Relaxed structures: Sc3CoIn2

Biaxial strain was applied to Sc3CoIn2 in the (110) plane. Positive strain is tensile. Indices refer to the conventional cell of the ordered crystal (P4/mmm). The atoms and the rest of the lattice relaxed, so that the only stress is the imposed one.

Sc3CoIn2 (P4/mmm), spin-polarized, relaxed in PBEsol (our DFT code):
{"group": "P4/mmm", "cell": {"a": 3.2, "c": 11.308}, "sites": [["Co", "1d", 0.5, 0.5, 0.5], ["In", "2h", 0.5, 0.5, 0.1823], ["Sc", "1a", 0, 0, 0], ["Sc", "2g", 0, 0, 0.369]]}

Sc3CoIn2 (P4/mmm), spin-polarized, relaxed in LDA (VASP):
{"group": "P4/mmm", "cell": {"a": 3.151, "c": 11.195}, "sites": [["Co", "1d", 0.5, 0.5, 0.5], ["In", "2h", 0.5, 0.5, 0.1821], ["Sc", "1a", 0, 0, 0], ["Sc", "2g", 0, 0, 0.3695]]}

Sc3CoIn2 (P4/mmm), spin-polarized, relaxed in BEEF-vdW (VASP):
{"group": "P4/mmm", "cell": {"a": 3.269, "c": 11.453}, "sites": [["Co", "1d", 0.5, 0.5, 0.5], ["In", "2h", 0.5, 0.5, 0.1828], ["Sc", "1a", 0, 0, 0], ["Sc", "2g", 0, 0, 0.3689]]}

Sc3CoIn2 (P4/mmm), spin-polarized, relaxed in HSE06 (our DFT code):
{"group": "P4/mmm", "cell": {"a": 3.287, "c": 11.357}, "sites": [["Co", "1d", 0.5, 0.5, 0.5], ["In", "2h", 0.5, 0.5, 0.1832], ["Sc", "1a", 0, 0, 0], ["Sc", "2g", 0, 0, 0.3662]]}

Sc3CoIn2 (P4/mmm), -2.4% biaxial strain in the (110) plane, spin-polarized, relaxed in PBEsol (our DFT code):
{"group": "Cmmm", "cell": {"a": 4.417, "b": 4.605, "c": 11.032}, "sites": [["Co", "2c", 0, 0.5, 0.5], ["In", "4l", 0, 0.5, 0.1821], ["Sc", "2a", 0, 0, 0], ["Sc", "4k", 0, 0, 0.3676]]}

Sc3CoIn2 (P4/mmm), -2.4% biaxial strain in the (110) plane, spin-polarized, relaxed in BEEF-vdW (VASP):
{"group": "Cmmm", "cell": {"a": 4.512, "b": 4.701, "c": 11.178}, "sites": [["Co", "2c", 0, 0.5, 0.5], ["In", "4l", 0, 0.5, 0.1825], ["Sc", "2a", 0, 0, 0], ["Sc", "4k", 0, 0, 0.3675]]}

Sc3CoIn2 (P4/mmm), -2.4% biaxial strain in the (110) plane, spin-polarized, relaxed in r2SCAN (our DFT code):
{"group": "Cmmm", "cell": {"a": 4.533, "b": 4.712, "c": 10.934}, "sites": [["Co", "2c", 0, 0.5, 0.5], ["In", "4l", 0, 0.5, 0.1827], ["Sc", "2a", 0, 0, 0], ["Sc", "4k", 0, 0, 0.3651]]}

Sc3CoIn2 (P4/mmm), -2.4% biaxial strain in the (110) plane, spin-polarized, relaxed in HSE06 (our DFT code):
{"group": "Cmmm", "cell": {"a": 4.535, "b": 4.716, "c": 11.092}, "sites": [["Co", "2c", 0, 0.5, 0.5], ["In", "4l", 0, 0.5, 0.1828], ["Sc", "2a", 0, 0, 0], ["Sc", "4k", 0, 0, 0.3651]]}

Sc3CoIn2 (P4/mmm), -1.2% biaxial strain in the (110) plane, spin-polarized, relaxed in PBEsol (our DFT code):
{"group": "Cmmm", "cell": {"a": 4.471, "b": 4.565, "c": 11.168}, "sites": [["Co", "2c", 0, 0.5, 0.5], ["In", "4l", 0, 0.5, 0.1822], ["Sc", "2a", 0, 0, 0], ["Sc", "4k", 0, 0, 0.3683]]}

Sc3CoIn2 (P4/mmm), -1.2% biaxial strain in the (110) plane, spin-polarized, relaxed in BEEF-vdW (VASP):
{"group": "Cmmm", "cell": {"a": 4.568, "b": 4.662, "c": 11.315}, "sites": [["Co", "2c", 0, 0.5, 0.5], ["In", "4l", 0, 0.5, 0.1827], ["Sc", "2a", 0, 0, 0], ["Sc", "4k", 0, 0, 0.3682]]}

Sc3CoIn2 (P4/mmm), -1.2% biaxial strain in the (110) plane, spin-polarized, relaxed in r2SCAN (our DFT code):
{"group": "Cmmm", "cell": {"a": 4.589, "b": 4.678, "c": 11.068}, "sites": [["Co", "2c", 0, 0.5, 0.5], ["In", "4l", 0, 0.5, 0.1829], ["Sc", "2a", 0, 0, 0], ["Sc", "4k", 0, 0, 0.3657]]}

Sc3CoIn2 (P4/mmm), -1.2% biaxial strain in the (110) plane, spin-polarized, relaxed in HSE06 (our DFT code):
{"group": "Cmmm", "cell": {"a": 4.591, "b": 4.682, "c": 11.228}, "sites": [["Co", "2c", 0, 0.5, 0.5], ["In", "4l", 0, 0.5, 0.1831], ["Sc", "2a", 0, 0, 0], ["Sc", "4k", 0, 0, 0.3657]]}

Sc3CoIn2 (P4/mmm), +1.2% biaxial strain in the (110) plane, spin-polarized, relaxed in PBEsol (our DFT code):
{"group": "Cmmm", "cell": {"a": 4.485, "b": 4.58, "c": 11.439}, "sites": [["Co", "2c", 0, 0.5, 0.5], ["In", "4l", 0, 0.5, 0.1824], ["Sc", "2a", 0, 0, 0], ["Sc", "4k", 0, 0, 0.3698]]}

Sc3CoIn2 (P4/mmm), +1.2% biaxial strain in the (110) plane, spin-polarized, relaxed in BEEF-vdW (VASP):
{"group": "Cmmm", "cell": {"a": 4.584, "b": 4.679, "c": 11.59}, "sites": [["Co", "2c", 0, 0.5, 0.5], ["In", "4l", 0, 0.5, 0.1829], ["Sc", "2a", 0, 0, 0], ["Sc", "4k", 0, 0, 0.3697]]}

Sc3CoIn2 (P4/mmm), +1.2% biaxial strain in the (110) plane, spin-polarized, relaxed in r2SCAN (our DFT code):
{"group": "Cmmm", "cell": {"a": 4.612, "b": 4.701, "c": 11.337}, "sites": [["Co", "2c", 0, 0.5, 0.5], ["In", "4l", 0, 0.5, 0.1832], ["Sc", "2a", 0, 0, 0], ["Sc", "4k", 0, 0, 0.367]]}

Sc3CoIn2 (P4/mmm), +1.2% biaxial strain in the (110) plane, spin-polarized, relaxed in HSE06 (our DFT code):
{"group": "Cmmm", "cell": {"a": 4.614, "b": 4.703, "c": 11.501}, "sites": [["Co", "2c", 0, 0.5, 0.5], ["In", "4l", 0, 0.5, 0.1834], ["Sc", "2a", 0, 0, 0], ["Sc", "4k", 0, 0, 0.3669]]}

Sc3CoIn2 (P4/mmm), +2.4% biaxial strain in the (110) plane, spin-polarized, relaxed in PBEsol (our DFT code):
{"group": "Cmmm", "cell": {"a": 4.439, "b": 4.634, "c": 11.575}, "sites": [["Co", "2c", 0, 0.5, 0.5], ["In", "4l", 0, 0.5, 0.1824], ["Sc", "2a", 0, 0, 0], ["Sc", "4k", 0, 0, 0.3707]]}

Sc3CoIn2 (P4/mmm), +2.4% biaxial strain in the (110) plane, spin-polarized, relaxed in LDA (VASP):
{"group": "Cmmm", "cell": {"a": 4.362, "b": 4.563, "c": 11.464}, "sites": [["Co", "2c", 0, 0.5, 0.5], ["In", "4l", 0, 0.5, 0.1824], ["Sc", "2a", 0, 0, 0], ["Sc", "4k", 0, 0, 0.3713]]}

Sc3CoIn2 (P4/mmm), +2.4% biaxial strain in the (110) plane, spin-polarized, relaxed in BEEF-vdW (VASP):
{"group": "Cmmm", "cell": {"a": 4.542, "b": 4.734, "c": 11.727}, "sites": [["Co", "2c", 0, 0.5, 0.5], ["In", "4l", 0, 0.5, 0.1831], ["Sc", "2a", 0, 0, 0], ["Sc", "4k", 0, 0, 0.3705]]}

Sc3CoIn2 (P4/mmm), +2.4% biaxial strain in the (110) plane, spin-polarized, relaxed in HSE06 (our DFT code):
{"group": "Cmmm", "cell": {"a": 4.583, "b": 4.758, "c": 11.637}, "sites": [["Co", "2c", 0, 0.5, 0.5], ["In", "4l", 0, 0.5, 0.1835], ["Sc", "2a", 0, 0, 0], ["Sc", "4k", 0, 0, 0.3675]]}

Sc3CoIn2 (P4/mmm), +2.4% biaxial strain in the (110) plane, other dimensions held, spin-polarized, relaxed in PBEsol (our DFT code):
{"group": "Cmmm", "cell": {"a": 4.526, "b": 4.634, "c": 11.575}, "sites": [["Co", "2c", 0, 0.5, 0.5], ["In", "4l", 0, 0.5, 0.1825], ["Sc", "2a", 0, 0, 0], ["Sc", "4k", 0, 0, 0.3705]]}

Sc3CoIn2 (P4/mmm), +2.4% biaxial strain in the (110) plane, other dimensions held, spin-polarized, relaxed in BEEF-vdW (VASP):
{"group": "Cmmm", "cell": {"a": 4.623, "b": 4.734, "c": 11.727}, "sites": [["Co", "2c", 0, 0.5, 0.5], ["In", "4l", 0, 0.5, 0.1831], ["Sc", "2a", 0, 0, 0], ["Sc", "4k", 0, 0, 0.3704]]}

Sc3CoIn2 (P4/mmm), +2.4% biaxial strain in the (110) plane, other dimensions held, spin-polarized, relaxed in r2SCAN (our DFT code):
{"group": "Cmmm", "cell": {"a": 4.645, "b": 4.756, "c": 11.471}, "sites": [["Co", "2c", 0, 0.5, 0.5], ["In", "4l", 0, 0.5, 0.1835], ["Sc", "2a", 0, 0, 0], ["Sc", "4k", 0, 0, 0.3676]]}

Sc3CoIn2 (P4/mmm), +2.4% biaxial strain in the (110) plane, other dimensions held, spin-polarized, relaxed in HSE06 (our DFT code):
{"group": "Cmmm", "cell": {"a": 4.647, "b": 4.758, "c": 11.637}, "sites": [["Co", "2c", 0, 0.5, 0.5], ["In", "4l", 0, 0.5, 0.1837], ["Sc", "2a", 0, 0, 0], ["Sc", "4k", 0, 0, 0.3675]]}
